Relaxed structures from a DFT study of the aqueous cleavage of the Al-N bond of Al(OH)2(H2O)-NHAl(OH)2(H2O) (a cluster model of AlN) by H3PO4; 3 further explicit waters

They can include metastable forms and fragments. Learned potentials proposed many of the starting structures.

The reactants' complex (2 Al, 18 H, 1 N, 13 O and 1 P atoms, singlet), relaxed in B3LYP-D4 in a continuum of water:
35
pbc="F F F"
O -3.427 0.265 -1.894
Al -1.824 0.251 -1.23
O -0.599 1.109 -2.169
O -1.228 -1.447 -1.012
N -1.961 1.007 0.509
Al -0.589 0.909 1.835
O -0.427 -0.719 2.424
O 0.972 1.392 1.024
O -1.028 2.135 2.988
O 1.871 0.27 -2.31
P 2.247 -0.919 -1.33
O 3.661 -1.411 -1.893
O 1.22 -2.018 -1.422
O 2.54 -0.39 0.055
O 2.043 -1.947 2.226
O 0.629 3.149 -0.851
O -1.965 -2.493 1.217
H -3.586 -0.134 -2.759
H -0.861 1.388 -3.059
H 0.905 2.139 0.341
H -0.242 -1.68 -1.181
H -2.194 2.001 0.389
H 0.461 -1.145 2.423
H 1.596 0.681 0.641
H -0.48 2.247 3.776
H -1.395 -1.871 1.762
H 0.904 0.569 -2.261
H -1.634 -3.386 1.399
H 2.68 -1.715 2.917
H 2.319 -1.423 1.433
H 0.1 2.516 -1.401
H -2.807 0.606 0.936
H 0.008 3.845 -0.586
H 3.621 -1.841 -2.764
H -1.53 -1.946 -0.173

The products' complex (2 Al, 18 H, 1 N, 13 O and 1 P atoms, singlet), relaxed in B3LYP-D4 in a continuum of water:
35
pbc="F F F"
O 2.175 1.014 -0.891
Al 1.312 2.433 -0.275
O 2.052 3.968 -0.617
O -0.347 2.409 -0.861
N 1.25 2.135 1.637
Al -1.435 -0.59 1.119
O -2.739 -1.721 1.376
O -0.912 0.434 2.427
O -1.887 0.474 -0.283
O 2.104 -2.66 -0.009
P 0.682 -2.212 -0.527
O 0.895 -1.118 -1.645
O -0.011 -1.524 0.667
O -0.036 -3.384 -1.097
O -2.78 -3.136 -1.004
O 3.471 -0.617 0.864
O -2.794 -0.799 -2.359
H 2.812 1.181 -1.602
H 2.97 4.117 -0.356
H -1.567 0.972 2.892
H -0.838 3.242 -0.888
H 1.098 3.012 2.146
H -3.601 -1.387 1.659
H 0.48 1.491 1.928
H -2.255 0.04 -1.122
H -1.276 1.263 -0.54
H 2.662 -1.907 0.382
H 1.37 -0.27 -1.345
H 2.123 1.739 2.001
H -2.871 -2.71 -0.118
H -1.812 -3.313 -1.07
H 3.23 -0.379 1.773
H 3.036 0.063 0.288
H -3.699 -0.559 -2.608
H -2.861 -1.703 -1.944

An intermediate (2 Al, 18 H, 1 N, 13 O and 1 P atoms, singlet), relaxed in B3LYP-D4 in a continuum of water:
35
pbc="F F F"
O 0.243 -2.03 -1.013
Al -1.447 -1.497 -1.055
O -1.704 -0.077 -2.1
O -2.456 -2.86 -1.455
N -1.741 -0.781 0.693
Al -0.77 0.819 1.169
O 0.315 -0.183 2.403
O -2.006 1.712 -0.17
O -1.207 1.954 2.432
O 2.208 1.714 -1.763
P 2.041 1.032 -0.347
O 2.281 -0.516 -0.539
O 0.58 1.234 0.068
O 3.07 1.595 0.576
O 0.397 0.943 -3.462
O 2.507 1.094 3.171
O 0.887 -2.661 1.606
H 0.519 -2.674 -1.681
H -2.402 -0.15 -2.767
H -1.789 2.632 -0.386
H -3.393 -2.709 -1.637
H -2.744 -0.576 0.765
H 0.6 -1.106 2.144
H -1.98 1.2 -1.031
H 0.035 1.681 -3.975
H -1.8 2.678 2.194
H 1.506 1.435 -2.442
H 1.459 -1.074 -0.763
H -1.579 -1.522 1.383
H -0.377 0.57 -2.956
H 1.124 0.29 2.761
H 2.785 1.348 2.252
H 2.303 1.929 3.618
H 1.829 -2.879 1.667
H 0.705 -2.564 0.64

A reactant or product on its own (9 H, 7 O and 1 P atoms, singlet), relaxed in B3LYP-D4 in a continuum of water:
17
pbc="F F F"
O 1.316 -0.674 -2.399
O -2.582 -0.097 1.959
O 0.109 1.648 -1.462
O -0.594 -1.203 0.672
P 0.862 -0.776 1.102
O 1.777 -1.462 0.028
O 0.946 0.793 0.917
O 1.26 -1.147 2.476
H 0.683 -1.239 -2.869
H 0.832 0.165 -2.219
H -2.545 -0.288 2.91
H -1.347 -0.766 1.187
H 0.467 2.501 -1.757
H -0.855 1.731 -1.542
H 1.598 -1.202 -0.942
H 0.617 1.145 0.038
H -2.544 0.872 1.901
